Relaxed structures: P-3m1 Sm2O2Se(01-11) on Pmc21 AlInN2(100) [wurtzite (11-20)]

3 cells of Sm2O2Se(01-11) on 3 of AlInN2(100), with [1-213] along [01-1]; the film is strained by +3.4% and −1.4% in the plane and −0.6% along its normal. The learned potential PET-MAD placed the film on the substrate, for up to three pairs of terminations. DFT then relaxed up to 6 Å on each side of the interface, with the rest of the substrate held and the rest of the film rigid, and the same atoms of each slab alone.

The interface (36 Al, 36 In, 72 N, 36 O, 18 Se and 36 Sm atoms), relaxed in r2SCAN+rVV10:
234
Lattice="5.3682 5.7621 0 -10.7364 5.7621 0 0 0 50.4" pbc="T T F"
N -0.557 1.071 7.453
N -8.611 4.695 7.455
N -3.243 4.695 7.455
N 2.125 4.695 7.455
In -5.298 4.851 7.492
In 0.07 4.851 7.492
In -7.981 6.677 7.494
In -2.613 6.677 7.494
In 2.756 6.677 7.494
N -5.925 6.833 7.453
N -0.557 6.833 7.453
In -5.298 10.613 7.492
Al -0.011 1.951 9.014
N -3.499 2.113 8.998
N 1.87 2.113 8.998
N -6.182 3.653 8.997
N -0.814 3.653 8.997
Al -2.695 3.813 9.014
Al 2.674 3.813 9.014
Al -5.379 7.714 9.014
Al -0.011 7.714 9.014
N -3.499 7.875 8.998
N -6.182 9.415 8.997
Al -2.695 9.576 9.014
N -0.51 1.095 10.681
N -8.561 4.669 10.682
N -3.193 4.669 10.682
N 2.175 4.669 10.682
In -5.377 4.753 10.678
In -0.009 4.753 10.678
In -8.062 6.772 10.677
In -2.693 6.772 10.677
In 2.675 6.772 10.677
N -5.878 6.857 10.681
N -0.51 6.857 10.681
In -5.377 10.515 10.678
Al 0.011 1.957 12.313
N -3.481 2.109 12.313
N 1.888 2.109 12.313
N -6.165 3.653 12.313
N -0.796 3.653 12.313
Al -2.673 3.805 12.313
Al 2.695 3.805 12.313
Al -5.357 7.719 12.313
Al 0.011 7.719 12.313
N -3.481 7.871 12.313
N -6.165 9.415 12.313
Al -2.673 9.568 12.313
N -0.499 1.093 13.957
N -8.551 4.669 13.957
In -5.364 4.748 13.957
N -3.183 4.669 13.957
In 0.004 4.748 13.957
N 2.185 4.669 13.957
In -8.048 6.776 13.957
In -2.68 6.776 13.957
In 2.688 6.776 13.957
N -5.867 6.855 13.957
N -0.499 6.855 13.957
In -5.364 10.511 13.957
Al 0.011 1.957 15.601
N -3.481 2.109 15.601
N 1.888 2.109 15.601
N -6.165 3.653 15.601
N -0.796 3.653 15.601
Al -2.673 3.805 15.601
Al 2.695 3.805 15.601
Al -5.357 7.719 15.601
Al 0.011 7.719 15.601
N -3.481 7.871 15.601
N -6.165 9.415 15.601
Al -2.673 9.568 15.601
N -0.499 1.093 17.245
N -8.551 4.669 17.245
In -5.364 4.748 17.245
N -3.183 4.669 17.245
In 0.004 4.748 17.245
N 2.185 4.669 17.245
In -8.048 6.776 17.245
In -2.68 6.776 17.245
In 2.688 6.776 17.245
N -5.867 6.855 17.245
N -0.499 6.855 17.245
In -5.364 10.511 17.245
Al 0.011 1.957 18.889
N -3.481 2.109 18.889
N 1.888 2.109 18.889
N -6.165 3.653 18.889
N -0.796 3.653 18.889
Al -2.673 3.805 18.889
Al 2.695 3.805 18.889
Al -5.357 7.719 18.889
Al 0.011 7.719 18.889
N -3.481 7.871 18.889
N -6.165 9.415 18.889
Al -2.673 9.568 18.889
N -0.499 1.093 20.533
N -8.551 4.669 20.533
In -5.364 4.748 20.533
N -3.183 4.669 20.533
In 0.004 4.748 20.533
N 2.185 4.669 20.533
In -8.048 6.776 20.533
In -2.68 6.776 20.533
In 2.688 6.776 20.533
N -5.867 6.855 20.533
N -0.499 6.855 20.533
In -5.364 10.511 20.533
Al 2.722 3.795 22.14
Al -5.369 7.696 22.142
Al 0.009 7.726 22.144
Al 0.045 1.994 22.173
N -3.473 2.106 22.155
N 1.917 2.091 22.227
N -6.171 3.653 22.176
N -0.794 3.676 22.216
Al -2.698 3.807 22.162
N -3.482 7.842 22.227
N -6.136 9.426 22.185
Al -2.674 9.552 22.189
N 2.268 4.764 23.708
N -6.014 6.76 23.667
N -0.513 6.808 23.722
N -3.321 4.619 23.777
In 0.074 4.79 23.848
In 2.774 6.826 23.795
In -5.328 10.578 23.797
N -0.414 1.204 23.909
N -8.568 4.644 23.886
In -2.686 6.659 23.865
In -5.53 4.678 23.958
In -8.161 6.816 24.045
Al -5.433 7.661 25.14
Al -2.721 3.72 25.295
Al 2.941 3.973 25.252
Al 0.077 7.666 25.279
N -3.436 2.049 25.422
Al 0.052 2.358 25.394
N -0.999 9.149 25.433
Al -2.856 9.243 25.395
N -5.97 9.375 25.429
N -3.651 7.517 25.543
N 1.873 2.492 25.559
N -0.9 3.954 25.576
O 3.024 4.921 26.806
O -0.108 6.944 26.937
Se -6.839 6.252 27.101
O -3.331 9.484 27.212
Sm -5.259 10.603 27.484
Sm 2.12 6.817 27.628
Se -3.723 4.251 27.67
Se -0.394 1.893 27.802
Sm -1.134 8.977 27.785
Sm 2.472 2.964 27.948
Sm -0.952 5.069 27.857
Sm -4.252 7.267 27.912
O 1.148 4.961 28.726
O -2.153 7.073 28.734
O -5.992 8.937 28.683
O -4.659 11.125 29.937
O 2.441 7.286 29.956
O -6.393 3.57 30.084
Sm -0.661 1.405 30.689
Sm -4.157 3.395 30.714
Sm -7.808 5.312 30.697
Se 2.199 2.458 30.814
Se -1.359 4.396 30.802
Se -4.906 6.381 30.768
Sm 1.473 5.444 30.944
Sm -5.642 9.312 30.936
Sm -2.028 7.406 30.981
O 3.756 5.356 31.684
O 0.208 7.299 31.697
O -3.379 9.235 31.686
O -0.425 1.866 32.97
O -4.004 3.787 32.97
O -7.583 5.707 32.97
Sm -1.786 3.743 33.715
Sm -5.365 5.664 33.715
Sm -8.943 7.584 33.715
Se 1.122 4.759 33.842
Se -2.456 6.68 33.842
Se -6.035 8.601 33.842
Sm 4.037 5.775 33.968
Sm 0.458 7.696 33.968
Sm -3.121 9.616 33.968
O -2.696 1.89 34.714
O -6.275 3.811 34.714
O -9.853 5.731 34.714
O 2.059 2.21 36.006
O -1.52 4.131 36.006
O -5.099 6.051 36.006
Sm 0.698 4.087 36.75
Sm -2.881 6.008 36.75
Sm -6.459 7.929 36.75
Se 3.606 5.104 36.877
Se 0.028 7.024 36.877
Se -3.551 8.945 36.877
Sm -2.426 2.278 37.003
Sm -6.005 4.199 37.003
Sm -9.584 6.119 37.003
O -0.212 2.234 37.749
O -3.791 4.155 37.749
O -7.369 6.075 37.749
O 0.945 4.472 38.968
O -2.634 6.393 38.968
O -6.212 8.313 38.968
Sm 3.186 4.349 39.62
Sm -0.393 6.27 39.62
Sm -3.972 8.191 39.62
Se -2.876 1.59 39.748
Se -6.455 3.51 39.748
Se -10.033 5.431 39.748
Sm -0.012 2.647 39.971
Sm -3.591 4.568 39.971
Sm -7.17 6.489 39.971
O 2.229 2.547 40.62
O -1.349 4.468 40.62
O -4.928 6.389 40.62
O 3.453 4.835 41.754
O -0.126 6.756 41.754
O -3.705 8.677 41.754
Sm 2.095 6.603 42.427
Sm -1.484 8.524 42.427
Sm -5.062 10.444 42.427
Sm 2.498 3.054 42.774
Sm -1.081 4.975 42.774
Sm -4.66 6.895 42.774
Se -0.428 1.867 42.9
Se -4.007 3.787 42.9
Se -7.586 5.708 42.9
O 1.145 4.828 43.251
O -2.434 6.749 43.251
O -6.013 8.669 43.251

The strained slab of P-3m1 Sm2O2Se(01-11) alone (36 O, 18 Se and 36 Sm atoms), relaxed in r2SCAN+rVV10:
90
Lattice="5.3682 5.7621 0 -10.7364 5.7621 0 0 0 28.8" pbc="T T F"
O 3.523 4.905 6.216
O -0.056 6.826 6.216
O -3.635 8.747 6.216
Se -0.272 2.102 6.634
Se -3.851 4.022 6.634
Se -7.43 5.943 6.634
Sm 2.191 6.72 6.736
Sm -1.388 8.641 6.736
Sm -4.967 10.562 6.736
Sm 2.56 3.105 7.105
Sm -1.018 5.026 7.105
Sm -4.597 6.947 7.105
O 1.222 4.908 7.823
O -2.357 6.829 7.823
O -5.935 8.75 7.823
O 2.456 7.221 8.977
O -1.123 9.142 8.977
O -4.701 11.062 8.977
Sm -0.658 1.381 9.675
Sm -4.237 3.301 9.675
Sm -7.816 5.222 9.675
Se 2.192 2.413 9.893
Se -1.386 4.334 9.893
Se -4.965 6.254 9.893
Sm 1.484 5.39 10.032
Sm -2.095 7.311 10.032
Sm -5.673 9.231 10.032
O 3.748 5.309 10.717
O 0.17 7.229 10.717
O -3.409 9.15 10.717
O -0.459 1.791 12.012
O -4.038 3.712 12.012
O -7.617 5.633 12.012
Sm -1.82 3.668 12.756
Sm -5.399 5.589 12.756
Sm -8.977 7.51 12.756
Se 1.088 4.685 12.883
Se -2.49 6.606 12.883
Se -6.069 8.526 12.883
Sm 4.003 5.7 13.009
Sm 0.424 7.621 13.009
Sm -3.155 9.542 13.009
O -2.73 1.815 13.755
O -6.309 3.736 13.755
O -9.887 5.657 13.755
O -1.554 4.056 15.047
O -5.133 5.977 15.047
O -8.712 7.898 15.047
Sm 0.664 4.013 15.792
Sm -2.915 5.933 15.792
Sm -6.494 7.854 15.792
Se 3.572 5.029 15.919
Se -0.007 6.95 15.919
Se -3.585 8.871 15.919
Sm -2.461 2.203 16.044
Sm -6.039 4.124 16.044
Sm -9.618 6.045 16.044
O -0.246 2.159 16.791
O -3.825 4.08 16.791
O -7.404 6.001 16.791
O 0.911 4.397 18.009
O -2.668 6.318 18.009
O -6.246 8.239 18.009
Sm 3.152 4.275 18.662
Sm -0.427 6.195 18.662
Sm -4.006 8.116 18.662
Se 2.458 7.277 18.79
Se -1.121 9.198 18.79
Se -4.699 11.119 18.79
Sm -0.046 2.573 19.012
Sm -3.625 4.493 19.012
Sm -7.204 6.414 19.012
O 2.195 2.473 19.662
O -1.383 4.393 19.662
O -4.962 6.314 19.662
O 3.419 4.761 20.796
O -0.16 6.682 20.796
O -3.739 8.602 20.796
Sm 2.061 6.528 21.468
Sm -1.518 8.449 21.468
Sm -5.096 10.37 21.468
Sm 2.464 2.979 21.816
Sm -1.115 4.9 21.816
Sm -4.694 6.821 21.816
Se -0.462 1.792 21.941
Se -4.041 3.713 21.941
Se -7.62 5.633 21.941
O 1.111 4.753 22.292
O -2.468 6.674 22.292
O -6.047 8.595 22.292

The interface (36 Al, 36 In, 72 N, 36 O, 18 Se and 36 Sm atoms), relaxed in r2SCAN+rVV10:
234
Lattice="5.3682 5.7621 0 -10.7364 5.7621 0 0 0 50.4" pbc="T T F"
N -3.545 2.096 7.333
N 1.824 2.096 7.333
N -6.229 3.668 7.331
N -0.86 3.668 7.331
N -3.545 7.858 7.333
N -6.229 9.431 7.331
Al 0.074 2.176 7.646
Al -2.609 3.588 7.647
Al 2.759 3.588 7.647
Al -5.294 7.938 7.646
Al 0.074 7.938 7.646
Al -2.609 9.351 7.647
In -5.394 4.79 8.918
In -0.026 4.79 8.918
In -8.078 6.738 8.917
In -2.71 6.738 8.917
In 2.658 6.738 8.917
In -5.394 10.552 8.918
N -0.536 1.093 9.039
N -8.587 4.671 9.04
N -3.219 4.671 9.04
N 2.15 4.671 9.04
N -5.904 6.856 9.039
N -0.536 6.856 9.039
N -3.467 2.084 10.627
N 1.902 2.084 10.627
N -6.149 3.679 10.626
N -0.781 3.679 10.626
N -3.467 7.846 10.627
N -6.149 9.441 10.626
Al 0.015 1.969 10.675
Al -2.668 3.794 10.675
Al 2.7 3.794 10.675
Al -5.353 7.731 10.675
Al 0.015 7.731 10.675
Al -2.668 9.556 10.675
N -0.499 1.093 12.288
N -8.551 4.669 12.288
In -5.364 4.748 12.288
N -3.183 4.669 12.288
In 0.004 4.748 12.288
N 2.185 4.669 12.288
In -8.048 6.776 12.288
In -2.68 6.776 12.288
In 2.688 6.776 12.288
N -5.867 6.855 12.288
N -0.499 6.855 12.288
In -5.364 10.511 12.288
Al 0.011 1.957 13.932
N -3.481 2.109 13.932
N 1.888 2.109 13.932
N -6.165 3.653 13.932
N -0.796 3.653 13.932
Al -2.673 3.805 13.932
Al 2.695 3.805 13.932
Al -5.357 7.719 13.932
Al 0.011 7.719 13.932
N -3.481 7.871 13.932
N -6.165 9.415 13.932
Al -2.673 9.568 13.932
N -0.499 1.093 15.576
N -8.551 4.669 15.576
In -5.364 4.748 15.576
N -3.183 4.669 15.576
In 0.004 4.748 15.576
N 2.185 4.669 15.576
In -8.048 6.776 15.576
In -2.68 6.776 15.576
In 2.688 6.776 15.576
N -5.867 6.855 15.576
N -0.499 6.855 15.576
In -5.364 10.511 15.576
Al 0.011 1.957 17.22
N -3.481 2.109 17.22
N 1.888 2.109 17.22
N -6.165 3.653 17.22
N -0.796 3.653 17.22
Al -2.673 3.805 17.22
Al 2.695 3.805 17.22
Al -5.357 7.719 17.22
Al 0.011 7.719 17.22
N -3.481 7.871 17.22
N -6.165 9.415 17.22
Al -2.673 9.568 17.22
N -0.499 1.093 18.864
N -8.551 4.669 18.864
In -5.364 4.748 18.864
N -3.183 4.669 18.864
In 0.004 4.748 18.864
N 2.185 4.669 18.864
In -8.048 6.776 18.864
In -2.68 6.776 18.864
In 2.688 6.776 18.864
N -5.867 6.855 18.864
N -0.499 6.855 18.864
In -5.364 10.511 18.864
Al 0.011 1.957 20.508
N -3.481 2.109 20.508
N 1.888 2.109 20.508
N -6.165 3.653 20.508
N -0.796 3.653 20.508
Al -2.673 3.805 20.508
Al 2.695 3.805 20.508
Al -5.357 7.719 20.508
Al 0.011 7.719 20.508
N -3.481 7.871 20.508
N -6.165 9.415 20.508
Al -2.673 9.568 20.508
N -0.529 1.061 22.087
N -8.535 4.662 22.133
N -3.202 4.664 22.146
N 2.173 4.694 22.145
In -8.031 6.758 22.125
N -0.509 6.857 22.138
In -5.349 10.513 22.136
In -5.367 4.726 22.17
In -0.026 4.752 22.163
In -2.698 6.785 22.177
In 2.671 6.793 22.157
N -5.845 6.871 22.198
Al -0.068 1.913 23.721
N 1.81 2.172 23.662
N -0.897 3.584 23.732
N -6.134 3.588 23.848
Al -2.764 3.806 23.837
Al 2.706 3.814 23.764
N -6.128 9.494 23.844
Al -2.624 9.615 23.811
N -3.483 2.054 23.89
Al 0.019 7.617 23.853
Al -5.326 7.791 23.86
N -3.444 7.915 23.876
N -0.577 1.076 25.328
N -8.352 4.93 25.307
In -5.559 4.981 25.345
N -0.429 6.527 25.328
In -8.021 7.039 25.286
In 0.032 4.474 25.361
N -3.43 4.755 25.356
In 2.675 6.507 25.377
In -2.523 6.716 25.386
In -5.13 10.627 25.383
N 2.186 4.4 25.499
N -5.88 7.083 25.522
O -1.309 3.797 27.052
O -8.897 7.373 27.209
Sm -3.647 3.776 27.63
O -5.487 5.115 27.596
Sm -0.346 1.833 27.733
Se -1.902 8.285 27.653
Sm -7.731 5.431 27.889
Sm 2.724 3.559 27.961
Se 2.14 6.666 27.96
Sm -4.673 7.219 28.013
Se -5.235 10.22 27.974
Sm -0.696 5.666 28.162
O 0.656 3.685 28.847
O -2.911 5.494 28.809
O -6.749 7.404 28.842
O -0.633 1.381 30.077
O -4.238 3.266 30.087
O -7.89 5.126 30.146
Sm 2.487 7.247 30.83
Sm -1.111 9.108 30.783
Sm -4.751 11.047 30.846
Se 3.174 4.26 30.922
Se -4.026 8.042 30.89
Se -0.388 6.18 30.966
Sm 0.345 3.209 31.074
Sm -3.291 5.105 31.062
Sm -6.88 7.028 31.088
O -1.932 3.303 31.82
O -5.553 5.186 31.798
O -9.121 7.124 31.824
O 2.239 6.79 33.095
O -1.339 8.711 33.095
O -4.918 10.631 33.095
Sm 3.6 4.913 33.84
Sm 0.021 6.833 33.84
Sm -3.557 8.754 33.84
Se 0.692 3.896 33.967
Se -2.887 5.817 33.967
Se -6.466 7.738 33.967
Sm -2.222 2.881 34.093
Sm -5.801 4.801 34.093
Sm -9.38 6.722 34.093
O -0.858 1.004 34.839
O -4.437 2.925 34.839
O -8.016 4.845 34.839
O 3.334 4.525 36.131
O -0.244 6.446 36.131
O -3.823 8.366 36.131
Sm 1.116 4.569 36.875
Sm -2.463 6.489 36.875
Sm -6.042 8.41 36.875
Se -1.792 3.552 37.002
Se -5.371 5.473 37.002
Se -8.95 7.393 37.002
Sm -1.127 0.616 37.128
Sm -4.706 2.536 37.128
Sm -8.285 4.457 37.128
O 2.026 6.422 37.874
O -1.553 8.342 37.874
O -5.131 10.263 37.874
O 0.869 4.184 39.093
O -2.71 6.104 39.093
O -6.288 8.025 39.093
Sm 2.207 2.386 39.745
Sm -1.371 4.307 39.745
Sm -4.95 6.227 39.745
Se -0.678 1.304 39.873
Se -4.257 3.225 39.873
Se -7.836 5.145 39.873
Sm 1.827 6.009 40.095
Sm -1.752 7.929 40.095
Sm -5.331 9.85 40.095
O 3.164 4.188 40.745
O -0.415 6.109 40.745
O -3.994 8.029 40.745
O -1.639 3.82 41.879
O -5.217 5.741 41.879
O -8.796 7.662 41.879
Sm -0.281 2.053 42.552
Sm -3.86 3.974 42.552
Sm -7.439 5.894 42.552
Sm 2.895 3.681 42.899
Sm -0.684 5.602 42.899
Sm -4.263 7.522 42.899
Se 2.243 6.789 43.025
Se -1.336 8.71 43.025
Se -4.915 10.63 43.025
O 0.669 3.828 43.376
O -2.909 5.748 43.376
O -6.488 7.669 43.376
